Relaxed structures: I4/mmm In(101) on I41/amd YSi2(001)

5 cells of In(101) on 3 of YSi2(001), with [1-3-1] along [1-10]; the film is strained by +1.0% and −2.6% in the plane and +1.6% along its normal. The learned potential PET-MAD placed the film on the substrate, for up to three pairs of terminations. DFT then relaxed up to 6 Å on each side of the interface, with the rest of the substrate held and the rest of the film rigid, and the same atoms of each slab alone.

The interface (In25Si24Y12), relaxed in r2SCAN+rVV10:
61
Lattice="3.9527 3.9527 0 -7.9054 3.9527 0 0 0 40.32" pbc="T T F"
Si -5.926 3.947 7.208
Si -1.973 3.947 7.208
Si 1.979 3.947 7.208
Y 0.004 1.974 8.304
Y -3.948 5.926 8.304
Y 0.004 5.926 8.304
Si -5.926 3.949 9.495
Si -1.973 3.949 9.495
Si 1.98 3.949 9.495
Si -1.973 1.973 10.745
Si -5.926 5.926 10.745
Si -1.973 5.926 10.745
Y -3.953 3.951 11.936
Y 0 3.952 11.936
Y -3.953 7.904 11.936
Si -1.976 1.976 13.053
Si 1.976 1.976 13.053
Si -1.976 5.929 13.053
Si -3.953 1.976 14.305
Si 0 1.976 14.305
Si -3.953 5.929 14.305
Y -5.929 3.949 15.468
Y 1.976 3.95 15.461
Y -1.981 3.952 15.455
Si 0.002 1.96 16.66
Si -3.95 5.923 16.665
Si -0.005 5.927 16.662
Si -3.964 3.946 17.896
Si -0.01 3.946 17.882
Si -3.956 7.893 17.905
Y -1.984 1.972 18.978
Y -5.921 5.921 18.997
Y -1.997 5.902 19.02
Si 0.027 0.086 20.242
Si -4.018 3.861 20.236
Si 0.05 3.936 20.21
In -1.867 3.637 22.112
In -4.037 5.959 22.06
In 1.796 4.583 22.253
In 0.895 1.589 22.433
In -5.024 2.656 22.533
In -0.758 2.507 25.045
In -3.143 4.816 25.012
In 2.459 3.264 25.092
In -6.28 4.025 25.133
In 0.096 5.574 25.166
In -0.071 0.668 27.849
In -2.442 3.04 27.849
In 0.72 3.83 27.849
In -4.814 5.411 27.849
In -1.652 6.202 27.849
In -1.931 1.218 30.529
In 1.232 2.009 30.529
In -4.302 3.59 30.529
In -1.14 4.381 30.529
In -3.512 6.752 30.529
In -0.608 2.563 33.26
In 2.554 3.354 33.26
In -6.142 4.144 33.26
In -2.98 4.935 33.26
In 0.182 5.725 33.26

The strained slab of I4/mmm In(101) alone (In25), relaxed in r2SCAN+rVV10:
25
Lattice="3.9527 3.9527 0 -7.9054 3.9527 0 0 0 24" pbc="T T F"
In 1.082 1.783 6.534
In -4.452 3.364 6.534
In -1.29 4.154 6.534
In 1.873 4.945 6.534
In -3.661 6.526 6.534
In -0.705 2.421 9.245
In 2.457 3.212 9.245
In -6.239 4.002 9.245
In -3.077 4.793 9.245
In 0.085 5.583 9.245
In -0.197 0.595 11.981
In -2.568 2.966 11.981
In 0.594 3.757 11.981
In -4.94 5.338 11.981
In -1.778 6.129 11.981
In -2.057 1.145 14.661
In 1.105 1.935 14.661
In -4.428 3.517 14.661
In -1.266 4.307 14.661
In -3.638 6.679 14.661
In -0.735 2.49 17.391
In 2.428 3.28 17.391
In -6.268 4.071 17.391
In -3.106 4.861 17.391
In 0.056 5.652 17.391
